Relaxed surfaces of Na2MgSnSe4 (P4/nbm)

Miller indices refer to the conventional cell with roughly a = 7.7 Å, c = 6.7 Å. A slab's termination, or an adsorbate's site, needn't be the most stable one. Unless it was free, the lattice is the bulk crystal's, which may come from another functional.

A (100) slab (4 Mg, 8 Na, 16 Se and 4 Sn atoms), relaxed in r2SCAN+rVV10:
32
Lattice="6.6998 0 0 0 7.6314 0 0 0 29.0239" pbc="T T F"
Se 4.915 1.562 7.304
Se 1.785 6.07 7.304
Mg 0 0 8.408
Sn 3.35 0 8.54
Na 3.35 3.816 8.935
Na 0 3.816 8.993
Se 1.651 1.39 9.885
Se 5.049 6.241 9.885
Se 4.99 2.42 11.249
Se 1.71 5.211 11.249
Na 0 0 12.347
Na 3.35 0 12.506
Mg 0 3.816 12.624
Sn 3.35 3.816 12.633
Se 1.69 2.37 13.925
Se 5.01 5.261 13.925
Se 5.01 1.446 15.098
Se 1.69 6.186 15.098
Mg 0 0 16.4
Sn 3.35 0 16.391
Na 3.35 3.816 16.518
Na 0 3.816 16.677
Se 1.71 1.396 17.774
Se 4.99 6.236 17.774
Se 5.049 2.426 19.139
Se 1.651 5.206 19.139
Na 0 0 20.031
Na 3.35 0 20.089
Sn 3.35 3.816 20.483
Mg 0 3.816 20.616
Se 1.785 2.254 21.72
Se 4.915 5.377 21.72

A (110) slab (4 Mg, 8 Na, 16 Se and 4 Sn atoms), relaxed in r2SCAN+rVV10 with the first 8 atoms held:
32
Lattice="6.6998 0 0 0 10.7924 0 0 0 25.6124" pbc="T T F"
Se 5.006 2.698 12.057
Se 1.694 8.094 12.057
Na 0 0 12.806
Na 3.35 0 12.806
Na 0 5.396 12.806
Na 3.35 5.396 12.806
Se 1.694 2.698 13.555
Se 5.006 8.094 13.555
Na 3.35 0 7.997
Na 3.35 5.396 7.997
Se 4.634 2.698 8.1
Se 2.066 8.094 8.1
Mg 6.521 2.698 9.938
Mg 0.179 8.094 9.938
Se 1.571 0.773 10.166
Sn 3.226 2.698 10.243
Se 1.571 4.623 10.166
Se 5.129 6.17 10.166
Sn 3.474 8.094 10.243
Se 5.129 10.019 10.166
Mg 6.653 2.698 15.431
Mg 0.047 8.094 15.431
Se 4.949 0.782 15.475
Se 4.949 4.614 15.475
Se 1.751 6.178 15.475
Se 1.751 10.011 15.475
Sn 3.255 2.698 15.594
Sn 3.444 8.094 15.594
Se 1.551 2.698 17.514
Se 5.149 8.094 17.514
Na 0 0 17.629
Na 0 5.396 17.629

A (101) slab (6 Mg, 12 Na, 24 Se and 6 Sn atoms), relaxed in r2SCAN+rVV10 with the first 24 atoms held:
48
Lattice="7.6314 0 0 0 10.1551 0 0 0 29.9526" pbc="T T F"
Se 1.378 3.82 12.445
Se 5.194 8.922 12.473
Na 0 0.895 12.808
Sn 3.816 0.895 12.808
Mg 0 5.973 12.808
Na 3.816 5.973 12.808
Se 5.194 3.024 13.143
Se 1.378 8.126 13.172
Se 2.437 0.952 14.962
Se 6.253 6.055 14.99
Na 0 3.106 15.326
Mg 3.816 3.106 15.326
Sn 0 8.183 15.326
Na 3.816 8.183 15.326
Se 6.253 0.157 15.661
Se 2.437 5.259 15.689
Se 5.194 3.187 17.508
Se 1.378 8.24 17.48
Mg 0 0.238 17.843
Na 3.816 0.238 17.843
Na 0 5.316 17.843
Sn 3.816 5.316 17.843
Se 1.378 2.391 18.206
Se 5.194 7.444 18.178
Se 1.662 9.508 7.061
Sn 3.319 7.382 7.414
Na 4.052 0.962 7.759
Na 0.041 6.74 7.938
Se 1.462 3.72 8.129
Se 5.495 8.742 8.186
Mg 0.755 1.251 8.391
Se 6.325 1.659 9.852
Se 2.416 6.799 9.93
Mg 3.963 8.761 10.248
Sn 0.046 3.789 10.265
Na 3.683 3.887 10.259
Na 0.084 8.663 10.445
Se 2.529 0.767 10.578
Se 6.198 5.827 10.563
Se 6.217 0.073 20.007
Se 2.524 5.301 20.026
Mg 3.726 7.527 20.293
Sn 0.243 1.979 20.47
Na 0.336 7.898 20.499
Na 4.413 2.871 20.584
Se 2.505 0.573 20.656
Se 6.915 3.911 21.597
Se 2.636 8.852 22.135

A (211) slab (8 Mg, 16 Na, 32 Se and 8 Sn atoms), relaxed in r2SCAN+rVV10 with the first 32 atoms held:
64
Lattice="10.1551 0 0 1.3146 12.6347 0 0 0 25.4637" pbc="T T F"
Na 0.657 1.708 10.451
Mg 5.735 1.708 10.451
Na 1.315 8.025 10.451
Sn 6.392 8.025 10.451
Se 5.653 4.28 10.671
Se 6.335 10.575 10.654
Se 1.396 4.814 11.075
Se 2.029 11.154 11.092
Se 7.888 0.586 11.33
Se 8.521 6.926 11.347
Se 3.582 1.165 11.769
Se 4.264 7.46 11.752
Sn 3.525 3.714 11.972
Na 8.602 3.714 11.972
Mg 4.182 10.032 11.972
Na 9.26 10.032 11.972
Mg 1.315 5.721 13.492
Na 6.392 5.721 13.492
Sn 1.972 12.038 13.492
Na 7.05 12.038 13.492
Se 0.6 1.953 13.695
Se 1.233 8.292 13.712
Se 6.449 2.532 14.133
Se 7.131 8.827 14.117
Se 3.468 4.598 14.371
Se 4.101 10.938 14.388
Se 9.316 5.178 14.81
Se 9.998 11.473 14.793
Na 3.525 1.41 15.013
Mg 8.602 1.41 15.013
Na 4.182 7.727 15.013
Sn 9.26 7.727 15.013
Na 6.594 10.249 7.611
Se 10.079 0.628 7.691
Se 0.797 6.816 7.7
Na 3.631 7.221 7.716
Se 3.781 9.938 7.722
Mg 1.539 10.758 7.67
Se 2.939 2.987 7.771
Na 5.841 3.9 7.797
Se 5.786 0.856 7.978
Se 6.463 7.214 8.004
Sn 1.038 4.394 8.326
Se 9.425 9.985 8.561
Se 8.801 3.728 8.801
Mg 8.67 6.297 8.849
Na 4.292 12.521 8.843
Sn 9.294 12.531 8.868
Na 1.204 3.231 16.62
Sn 6.358 3.221 16.596
Mg 6.982 9.455 16.615
Se 6.851 12.024 16.663
Se 6.227 5.767 16.903
Sn 4.458 11.358 17.138
Se 8.551 2.261 17.486
Se 9.189 8.538 17.46
Se 1.243 0.131 17.692
Se 1.716 5.815 17.742
Na 1.866 8.531 17.748
Na 9.81 11.852 17.666
Se 4.258 2.49 17.772
Mg 3.957 4.994 17.794
Se 4.7 8.936 17.763
Na 9.057 5.503 17.852

A (112) slab (16 Mg, 32 Na, 64 Se and 16 Sn atoms), relaxed in r2SCAN+rVV10 with the first 52 atoms held:
128
Lattice="12.7029 0 0 0 21.5848 0 0 0 26.2362" pbc="T T F"
Se 5.538 2.698 11.046
Se 5.538 13.491 11.046
Se 11.909 2.698 11.078
Se 11.909 13.491 11.078
Na 0.716 0 12.09
Na 7.067 0 12.09
Na 0.716 5.396 12.09
Na 7.067 5.396 12.09
Se 3.882 6.145 12.074
Se 10.253 6.145 12.106
Se 3.882 10.044 12.074
Se 10.253 10.044 12.106
Na 0.716 10.792 12.09
Na 7.067 10.792 12.09
Na 0.716 16.189 12.09
Na 7.067 16.189 12.09
Se 3.882 16.937 12.074
Se 10.253 16.937 12.106
Se 3.882 20.836 12.074
Se 10.253 20.836 12.106
Se 2.226 2.698 13.102
Se 8.597 2.698 13.134
Se 2.226 13.491 13.102
Se 8.597 13.491 13.134
Mg 4.775 2.698 13.513
Sn 11.126 2.698 13.513
Mg 4.775 8.094 13.513
Sn 11.126 8.094 13.513
Mg 4.775 13.491 13.513
Sn 11.126 13.491 13.513
Mg 4.775 18.887 13.513
Sn 11.126 18.887 13.513
Se 0.953 8.094 13.892
Se 7.325 8.094 13.924
Se 0.953 18.887 13.892
Se 7.325 18.887 13.924
Na 2.483 0 14.936
Na 8.834 0 14.936
Se 12 0.749 14.92
Se 12 4.647 14.92
Na 2.483 5.396 14.936
Na 8.834 5.396 14.936
Na 2.483 10.792 14.936
Na 8.834 10.792 14.936
Se 12 11.541 14.92
Se 12 15.44 14.92
Na 2.483 16.189 14.936
Na 8.834 16.189 14.936
Se 5.668 0.749 14.952
Se 5.668 4.647 14.952
Se 5.668 11.541 14.952
Se 5.668 15.44 14.952
Se 0.826 15.756 6.916
Se 5.101 14.566 7.115
Sn 8.736 2.843 7.17
Se 11.395 2.873 7.221
Mg 2.544 14.142 7.623
Sn 8.025 20.044 7.846
Sn 7.899 7.274 7.895
Mg 1.593 17.809 7.981
Se 3.933 8.161 8.238
Se 3.838 18.966 8.19
Se 10.436 19.078 8.227
Se 10.329 8.22 8.256
Mg 1.865 9.545 8.296
Mg 0.705 2.764 8.603
Na 11.273 16.233 8.645
Na 5.907 17.095 8.574
Na 11.25 5.521 8.825
Se 1.892 11.976 8.777
Sn 6.785 13.764 8.769
Na 11.239 0.171 8.982
Se 8.328 0.948 9.085
Se 8.321 4.698 9.127
Se 8.18 11.682 9.088
Se 2.127 0.778 9.296
Se 2.189 4.68 9.305
Na 5.113 21.578 9.332
Na 5.167 5.465 9.35
Na 5.4 10.356 9.372
Na 11.339 10.824 9.368
Se 8.418 15.595 9.368
Se 0.571 8.345 10.13
Se 0.597 18.595 10.214
Se 6.993 19.233 10.216
Se 6.935 7.957 10.303
Mg 9.34 2.804 10.625
Mg 9.432 8.097 10.648
Sn 2.911 14.047 10.65
Sn 3.074 18.9 10.63
Mg 9.484 18.87 10.58
Sn 3.022 2.713 10.705
Sn 3.054 8.065 10.676
Mg 9.364 13.527 10.683
Se 10.3 19.096 15.904
Se 10.419 8.199 15.959
Se 4.167 8.247 16.103
Se 4.113 18.773 16.141
Se 9.032 2.673 16.367
Sn 6.805 8.331 16.447
Mg 0.387 8.37 16.444
Sn 6.699 18.625 16.365
Mg 0.146 19.05 16.35
Mg 0.627 12.94 16.522
Sn 6.105 13.49 16.502
Sn 6.291 2.767 16.708
Se 0.642 1.112 16.827
Mg 12.494 3.591 17.196
Se 8.353 14.397 17.422
Se 2.422 14.556 17.356
Na 4.976 21.322 17.542
Na 4.681 5.774 17.59
Se 1.1 10.618 17.612
Se 7.607 10.46 17.67
Na 10.696 10.519 17.685
Se 2.015 4.685 17.801
Se 7.439 6.353 17.841
Na 10.9 16.829 17.797
Na 10.465 0.158 17.857
Na 4.086 10.517 17.904
Se 7.778 16.691 17.943
Na 10.232 5.999 18.035
Se 7.511 20.204 18.108
Se 0.461 6.468 18.221
Se 10.193 3.067 18.438
Se 4.291 13.49 18.377
Na 3.045 17.185 18.398
Se 0.52 18.198 18.556

A (110) slab (4 Mg, 8 Na, 16 Se and 4 Sn atoms), relaxed in r2SCAN+rVV10:
32
Lattice="6.6998 0 0 0 10.7924 0 0 0 25.6124" pbc="T T F"
Na 3.35 0 7.907
Na 0 5.396 7.91
Se 4.86 2.713 8.041
Se 1.84 8.079 8.041
Mg 6.601 2.617 10.013
Mg 0.099 8.176 10.013
Se 1.697 0.808 10.098
Sn 3.319 2.795 10.081
Sn 3.381 7.997 10.081
Se 5.003 9.984 10.098
Se 1.582 4.634 10.18
Se 5.117 6.159 10.18
Se 4.981 2.698 12.007
Se 1.718 8.095 12.007
Na 3.35 0 12.661
Na 0 0 12.829
Na 0 5.396 12.784
Na 3.35 5.396 12.951
Se 1.718 2.698 13.605
Se 4.981 8.094 13.605
Se 5.117 0.762 15.433
Se 1.582 10.03 15.433
Sn 3.381 2.601 15.532
Se 5.003 4.588 15.514
Se 1.697 6.204 15.514
Sn 3.319 8.191 15.532
Mg 0.099 2.78 15.599
Mg 6.601 8.013 15.599
Se 1.84 2.683 17.571
Se 4.86 8.11 17.571
Na 0 0 17.702
Na 3.35 5.396 17.706

A (212) slab (10 Mg, 20 Na, 40 Se and 10 Sn atoms), relaxed in r2SCAN+rVV10 with the first 32 atoms held:
80
Lattice="10.1551 0 0 4.4202 16.0718 0 0 0 26.4685" pbc="T T F"
Se 6.449 13.324 11.023
Se 9.316 6.293 11.354
Na 6.392 7.716 11.441
Mg 11.47 7.716 11.441
Na 8.602 15.752 11.441
Sn 13.68 15.752 11.441
Se 1.233 1.095 11.555
Se 8.521 10.136 11.886
Se 7.131 0.884 12.191
Se 4.264 9.926 12.523
Mg 4.182 3.304 12.637
Na 9.26 3.304 12.637
Sn 6.392 11.34 12.637
Na 11.47 11.34 12.637
Se 6.335 4.727 12.723
Se 13.623 13.768 13.055
Se 2.029 4.499 13.413
Se 9.316 13.541 13.745
Na 4.182 6.928 13.832
Sn 9.26 6.928 13.832
Na 6.392 14.964 13.832
Mg 11.47 14.964 13.832
Se 11.388 8.342 13.945
Se 4.101 1.311 14.277
Se 7.131 8.132 14.582
Se 9.998 1.101 14.914
Sn 1.972 2.515 15.027
Na 7.05 2.515 15.027
Mg 4.182 10.551 15.027
Na 9.26 10.551 15.027
Se 6.335 11.974 15.114
Se 9.203 4.944 15.446
Se 1.614 2.815 7.295
Se 11.157 5.132 7.697
Se 8.343 11.536 7.75
Sn 9.847 13.724 7.685
Na 3.851 4.729 7.931
Mg 8.749 4.802 8.145
Na 6.136 13.359 8.072
Se 7.974 15.617 8.332
Se 6.572 6.072 8.548
Se 5.537 10.142 8.723
Se 13.795 15.216 8.928
Mg 1.356 0.739 8.956
Na 8.409 8.94 8.98
Na 6.442 0.483 9.177
Se 8.398 2.747 9.482
Sn 3.679 8.998 9.8
Se 11.462 9.811 9.911
Se 4.299 2.773 10.074
Na 13.46 12.531 10.124
Mg 8.606 12.147 10.222
Sn 6.432 4.135 10.281
Se 10.644 13.63 10.308
Na 1.437 3.994 10.358
Se 3.547 6.634 10.722
Se 12.105 11.634 15.746
Na 4.06 14.274 16.111
Se 5.008 4.638 16.16
Mg 7.046 6.121 16.247
Sn 9.22 14.132 16.188
Na 2.192 5.737 16.344
Se 11.353 15.494 16.394
Se 4.19 8.457 16.558
Sn 11.973 9.269 16.669
Se 7.253 15.521 16.987
Na 4.789 1.713 17.291
Mg 9.875 1.456 17.513
Se 1.857 3.052 17.541
Na 7.243 9.327 17.488
Se 10.114 8.125 17.746
Se 9.079 12.196 17.92
Se 7.678 2.651 18.136
Mg 6.903 13.465 18.324
Na 9.516 4.909 18.396
Na 11.801 13.539 18.537
Se 7.309 6.731 18.719
Sn 5.805 4.544 18.784
Se 4.495 13.135 18.772
Se 14.038 15.452 19.173

A (102) slab (8 Mg, 16 Na, 32 Se and 8 Sn atoms), relaxed in r2SCAN+rVV10 with the first 28 atoms held:
64
Lattice="7.6314 0 0 0 16.6685 0 0 0 26.6983" pbc="T T F"
Sn 0 0.546 11.049
Na 3.816 0.546 11.049
Mg 0 8.88 11.049
Na 3.816 8.88 11.049
Se 2.437 3.443 11.586
Se 5.194 11.792 11.62
Se 6.253 2.473 12.011
Se 1.378 10.823 12.045
Na 0 5.386 12.582
Mg 3.816 5.386 12.582
Na 0 13.72 12.582
Sn 3.816 13.72 12.582
Se 1.378 16.618 13.119
Se 6.253 8.298 13.153
Se 5.194 15.648 13.545
Se 2.437 7.329 13.579
Mg 0 1.892 14.116
Na 3.816 1.892 14.116
Sn 0 10.226 14.116
Na 3.816 10.226 14.116
Se 5.194 4.805 14.687
Se 2.437 13.124 14.653
Se 1.378 3.835 15.113
Se 6.253 12.154 15.079
Na 0 6.732 15.65
Sn 3.816 6.732 15.65
Na 0 15.067 15.65
Mg 3.816 15.067 15.65
Se 5.104 14.111 7.187
Sn 0.884 9.22 7.4
Na 3.13 16.049 7.931
Na 4.382 8.166 8.031
Se 1.709 5.267 8.149
Mg 6.542 15.894 8.132
Se 4.678 2.14 8.283
Se 0.808 1.003 8.647
Se 2.74 10.59 8.688
Se 6.468 9.812 8.962
Mg 4.203 12.742 9.234
Na 7.102 3.589 9.291
Se 1.782 7.374 9.297
Sn 3.627 4.054 9.46
Na 0.362 12.256 9.613
Se 5.207 5.916 10.307
Se 2.484 14.379 10.483
Se 6.263 15.197 10.482
Se 5.184 8.75 16.216
Se 1.332 9.568 16.215
Se 6.241 1.362 16.391
Na 3.454 11.691 17.085
Sn 0.189 3.224 17.238
Na 4.345 3.689 17.407
Se 2.034 16.573 17.401
Mg 7.244 11.205 17.464
Se 4.979 14.135 17.736
Se 1.075 13.357 18.011
Se 3.007 6.275 18.051
Se 6.77 5.138 18.415
Se 2.106 2.011 18.55
Mg 4.905 8.052 18.566
Na 7.065 15.781 18.667
Na 0.685 7.898 18.767
Sn 2.932 14.727 19.298
Se 6.344 9.836 19.512
